Relaxed structures: K(110) on Sn-ended Zr2SnC(0001) (211 MAX structure)

The metal film is strained to fit the substrate, and the learned potential PET-MAD placed it. DFT then relaxed the substrate's upper half and the film's two nearest planes, with the rest of the film rigid.

The interface (24 C, 24 K, 24 Sn and 48 Zr atoms), relaxed in r2SCAN+rVV10:
120
Lattice="8.4138 -2.9146 0 6.731 11.6585 0 0 0 37.7348" pbc="T T F"
Zr 5.047 -0.967 5.5
Zr 8.412 -0.967 5.5
Zr 3.364 1.947 5.5
Zr 6.729 1.947 5.5
Zr 10.095 1.947 5.5
Zr 5.047 4.862 5.5
Zr 8.412 4.862 5.5
Zr 11.778 4.862 5.5
Zr 6.729 7.777 5.5
Zr 10.095 7.777 5.5
Zr 13.46 7.777 5.5
Zr 8.412 10.691 5.5
C 8.412 -2.91 6.723
C 3.364 0.004 6.723
C 6.729 0.004 6.723
C 10.095 0.004 6.723
C 5.047 2.919 6.723
C 8.412 2.919 6.723
C 11.778 2.919 6.723
C 6.729 5.834 6.723
C 10.095 5.834 6.723
C 13.461 5.834 6.723
C 8.412 8.748 6.723
C 11.778 8.748 6.723
Zr 6.73 -1.939 7.977
Zr 1.681 0.976 7.977
Zr 5.047 0.976 7.977
Zr 8.412 0.976 7.977
Zr 3.364 3.89 7.977
Zr 6.73 3.89 7.977
Zr 10.095 3.89 7.977
Zr 5.047 6.805 7.977
Zr 8.412 6.805 7.977
Zr 11.778 6.805 7.977
Zr 6.73 9.72 7.977
Zr 10.095 9.72 7.977
Sn 5.048 -0.972 10.399
Sn 8.414 -0.972 10.399
Sn 3.366 1.943 10.399
Sn 6.731 1.943 10.399
Sn 10.097 1.943 10.399
Sn 5.048 4.858 10.399
Sn 8.414 4.858 10.399
Sn 11.779 4.858 10.399
Sn 6.731 7.772 10.399
Sn 10.097 7.772 10.399
Sn 13.462 7.772 10.399
Sn 8.414 10.687 10.399
Zr 6.741 -1.933 12.802
Zr 1.683 0.98 12.809
Zr 5.051 0.982 12.806
Zr 8.413 0.975 12.805
Zr 3.366 3.889 12.804
Zr 6.724 3.893 12.803
Zr 10.093 3.888 12.787
Zr 5.048 6.808 12.798
Zr 8.405 6.811 12.789
Zr 11.786 6.809 12.785
Zr 6.732 9.728 12.802
Zr 10.097 9.729 12.792
C 8.412 2.92 14.05
C 3.366 5.832 14.045
C 10.096 5.831 14.024
C 11.791 8.746 14.037
C 5.052 8.751 14.049
C 8.41 8.753 14.047
C 8.419 -2.904 14.067
C 3.369 0.004 14.058
C 6.74 0.011 14.064
C 1.685 2.918 14.064
C 5.049 2.923 14.067
C 6.725 5.841 14.053
Zr 10.104 7.773 15.248
Zr 5.059 -0.976 15.277
Zr 8.417 -0.965 15.315
Zr 3.369 1.945 15.302
Zr 6.735 1.953 15.304
Zr 10.099 1.951 15.282
Zr 5.046 4.868 15.301
Zr 8.415 4.868 15.269
Zr 11.775 4.863 15.265
Zr 6.731 7.779 15.297
Zr 13.465 7.773 15.295
Zr 8.42 10.689 15.301
Sn 10.048 3.94 17.741
Sn 10.155 9.663 17.742
Sn 5.041 0.862 17.812
Sn 8.437 1.08 17.838
Sn 3.351 3.87 17.839
Sn 6.727 3.949 17.849
Sn 8.482 6.841 17.757
Sn 11.721 6.77 17.753
Sn 6.721 -1.997 17.859
Sn 1.712 0.991 17.866
Sn 4.968 6.829 17.878
Sn 6.784 9.69 17.894
K 8.265 -0.66 20.734
K 5.129 2.567 20.718
K 7.133 6.275 20.739
K 10.897 2.953 20.761
K 12.989 7.303 20.758
K 9.182 10.56 20.761
K 10.049 6.75 24.64
K 5.552 -1.025 24.665
K 2.479 2.377 24.713
K 7.818 2.866 24.656
K 4.737 6.269 24.787
K 6.95 10.145 24.798
K 8.219 -0.821 28.491
K 5.134 2.58 28.491
K 10.463 3.066 28.491
K 7.378 6.466 28.491
K 12.707 6.952 28.491
K 9.622 10.352 28.491
K 5.555 -1.063 32.24
K 2.47 2.337 32.24
K 7.799 2.823 32.24
K 4.714 6.223 32.24
K 10.043 6.709 32.24
K 6.957 10.109 32.24

The substrate's slab alone (24 C, 24 Sn and 48 Zr atoms), relaxed in r2SCAN+rVV10:
96
Lattice="8.4138 -2.9146 0 6.731 11.6585 0 0 0 37.7348" pbc="T T F"
Zr 5.047 -0.967 5.5
Zr 8.412 -0.967 5.5
Zr 3.364 1.947 5.5
Zr 6.729 1.947 5.5
Zr 10.095 1.947 5.5
Zr 5.047 4.862 5.5
Zr 8.412 4.862 5.5
Zr 11.778 4.862 5.5
Zr 6.729 7.777 5.5
Zr 10.095 7.777 5.5
Zr 13.46 7.777 5.5
Zr 8.412 10.691 5.5
C 8.412 -2.91 6.723
C 3.364 0.004 6.723
C 6.729 0.004 6.723
C 10.095 0.004 6.723
C 5.047 2.919 6.723
C 8.412 2.919 6.723
C 11.778 2.919 6.723
C 6.729 5.834 6.723
C 10.095 5.834 6.723
C 13.461 5.834 6.723
C 8.412 8.748 6.723
C 11.778 8.748 6.723
Zr 6.73 -1.939 7.977
Zr 1.681 0.976 7.977
Zr 5.047 0.976 7.977
Zr 8.412 0.976 7.977
Zr 3.364 3.89 7.977
Zr 6.73 3.89 7.977
Zr 10.095 3.89 7.977
Zr 5.047 6.805 7.977
Zr 8.412 6.805 7.977
Zr 11.778 6.805 7.977
Zr 6.73 9.72 7.977
Zr 10.095 9.72 7.977
Sn 5.048 -0.972 10.399
Sn 8.414 -0.972 10.399
Sn 3.366 1.943 10.399
Sn 6.731 1.943 10.399
Sn 10.097 1.943 10.399
Sn 5.048 4.858 10.399
Sn 8.414 4.858 10.399
Sn 11.779 4.858 10.399
Sn 6.731 7.772 10.399
Sn 10.097 7.772 10.399
Sn 13.462 7.772 10.399
Sn 8.414 10.687 10.399
Zr 6.731 -1.935 12.807
Zr 1.68 0.978 12.799
Zr 5.052 0.977 12.802
Zr 8.411 0.978 12.804
Zr 3.366 3.894 12.797
Zr 6.732 3.896 12.804
Zr 10.094 3.897 12.802
Zr 5.049 6.81 12.803
Zr 8.412 6.809 12.804
Zr 11.778 6.811 12.805
Zr 6.728 9.724 12.802
Zr 10.098 9.723 12.802
C 3.369 0.004 14.049
C 10.095 0.005 14.046
C 5.052 2.922 14.047
C 11.781 2.922 14.047
C 8.413 -2.906 14.052
C 6.735 0.005 14.061
C 8.415 2.925 14.054
C 6.732 5.838 14.056
C 10.096 5.835 14.059
C 13.461 5.838 14.052
C 8.415 8.751 14.051
C 11.781 8.752 14.059
Zr 5.049 -0.964 15.308
Zr 8.418 -0.969 15.309
Zr 10.099 1.95 15.287
Zr 3.369 1.951 15.285
Zr 6.733 1.951 15.303
Zr 5.048 4.865 15.298
Zr 8.413 4.868 15.309
Zr 11.779 4.863 15.298
Zr 6.733 7.781 15.299
Zr 10.097 7.779 15.301
Zr 13.462 7.777 15.304
Zr 8.415 10.692 15.289
Sn 3.376 3.886 17.845
Sn 6.76 -1.964 17.935
Sn 1.764 0.971 17.855
Sn 5.074 0.993 17.874
Sn 8.476 0.978 17.885
Sn 6.724 3.844 17.909
Sn 10.105 3.88 17.858
Sn 5.085 6.795 17.883
Sn 8.452 6.827 17.888
Sn 11.783 6.782 17.876
Sn 6.754 9.729 17.856
Sn 10.112 9.732 17.869

The strained film alone (24 K atoms), relaxed in r2SCAN+rVV10:
24
Lattice="8.4138 -2.9146 0 6.731 11.6585 0 0 0 37.7348" pbc="T T F"
K 8.328 -0.643 20.874
K 5.05 2.539 20.873
K 10.738 3.17 20.892
K 7.272 6.339 20.888
K 12.845 7.209 20.9
K 9.352 10.378 20.896
K 5.541 -1.017 24.628
K 7.827 2.859 24.629
K 2.474 2.372 24.696
K 10.05 6.748 24.652
K 4.741 6.252 24.751
K 6.94 10.146 24.762
K 8.219 -0.821 28.491
K 5.134 2.58 28.491
K 10.463 3.066 28.491
K 7.378 6.466 28.491
K 12.707 6.952 28.491
K 9.622 10.352 28.491
K 5.555 -1.063 32.24
K 2.47 2.337 32.24
K 7.799 2.823 32.24
K 4.714 6.223 32.24
K 10.043 6.709 32.24
K 6.957 10.109 32.24

The substrate's slab alone (24 C, 24 Sn and 48 Zr atoms), relaxed in r2SCAN+rVV10:
96
Lattice="8.4138 -2.9146 0 6.731 11.6585 0 0 0 37.7348" pbc="T T F"
Zr 5.047 -0.967 5.5
Zr 8.412 -0.967 5.5
Zr 3.364 1.947 5.5
Zr 6.729 1.947 5.5
Zr 10.095 1.947 5.5
Zr 5.047 4.862 5.5
Zr 8.412 4.862 5.5
Zr 11.778 4.862 5.5
Zr 6.729 7.777 5.5
Zr 10.095 7.777 5.5
Zr 13.46 7.777 5.5
Zr 8.412 10.691 5.5
C 8.412 -2.91 6.723
C 3.364 0.004 6.723
C 6.729 0.004 6.723
C 10.095 0.004 6.723
C 5.047 2.919 6.723
C 8.412 2.919 6.723
C 11.778 2.919 6.723
C 6.729 5.834 6.723
C 10.095 5.834 6.723
C 13.461 5.834 6.723
C 8.412 8.748 6.723
C 11.778 8.748 6.723
Zr 6.73 -1.939 7.977
Zr 1.681 0.976 7.977
Zr 5.047 0.976 7.977
Zr 8.412 0.976 7.977
Zr 3.364 3.89 7.977
Zr 6.73 3.89 7.977
Zr 10.095 3.89 7.977
Zr 5.047 6.805 7.977
Zr 8.412 6.805 7.977
Zr 11.778 6.805 7.977
Zr 6.73 9.72 7.977
Zr 10.095 9.72 7.977
Sn 5.048 -0.972 10.399
Sn 8.414 -0.972 10.399
Sn 3.366 1.943 10.399
Sn 6.731 1.943 10.399
Sn 10.097 1.943 10.399
Sn 5.048 4.858 10.399
Sn 8.414 4.858 10.399
Sn 11.779 4.858 10.399
Sn 6.731 7.772 10.399
Sn 10.097 7.772 10.399
Sn 13.462 7.772 10.399
Sn 8.414 10.687 10.399
Zr 6.731 -1.943 12.805
Zr 1.683 0.971 12.805
Zr 5.048 0.971 12.805
Zr 8.414 0.971 12.805
Zr 3.365 3.886 12.805
Zr 6.731 3.886 12.805
Zr 10.097 3.886 12.805
Zr 5.048 6.801 12.805
Zr 8.414 6.801 12.805
Zr 11.779 6.801 12.805
Zr 6.731 9.715 12.805
Zr 10.097 9.715 12.805
C 0 0 14.052
C 3.365 0 14.052
C 6.731 0 14.052
C 1.683 2.914 14.052
C 5.048 2.914 14.052
C 8.414 2.914 14.052
C 3.365 5.829 14.052
C 6.731 5.829 14.052
C 10.096 5.829 14.052
C 5.048 8.744 14.052
C 8.414 8.744 14.052
C 11.779 8.744 14.052
Zr 5.048 -0.971 15.295
Zr 8.414 -0.971 15.295
Zr 3.366 1.943 15.295
Zr 6.731 1.943 15.295
Zr 10.097 1.943 15.295
Zr 5.048 4.858 15.295
Zr 8.414 4.858 15.295
Zr 11.78 4.858 15.295
Zr 6.731 7.773 15.295
Zr 10.097 7.773 15.295
Zr 13.462 7.773 15.295
Zr 8.414 10.687 15.295
Sn 6.731 -1.945 17.868
Sn 1.683 0.97 17.868
Sn 5.048 0.97 17.868
Sn 8.414 0.97 17.868
Sn 3.365 3.885 17.868
Sn 6.731 3.885 17.868
Sn 10.096 3.885 17.868
Sn 5.048 6.799 17.868
Sn 8.414 6.799 17.868
Sn 11.779 6.799 17.868
Sn 6.731 9.714 17.868
Sn 10.096 9.714 17.868

The strained film alone (24 K atoms), relaxed in r2SCAN+rVV10:
24
Lattice="8.4138 -2.9146 0 6.731 11.6585 0 0 0 37.7348" pbc="T T F"
K 8.191 -0.793 20.011
K 5.106 2.608 20.011
K 10.435 3.093 20.011
K 7.35 6.494 20.011
K 12.679 6.979 20.011
K 9.594 10.38 20.011
K 5.527 -1.036 23.76
K 2.442 2.365 23.76
K 7.771 2.851 23.76
K 4.686 6.251 23.76
K 10.014 6.737 23.76
K 6.929 10.137 23.76
K 8.191 -0.793 27.509
K 5.106 2.608 27.509
K 10.435 3.093 27.509
K 7.35 6.494 27.509
K 12.679 6.979 27.509
K 9.594 10.38 27.509
K 5.527 -1.036 31.258
K 2.442 2.365 31.258
K 7.771 2.851 31.258
K 4.686 6.251 31.258
K 10.014 6.737 31.258
K 6.929 10.137 31.258
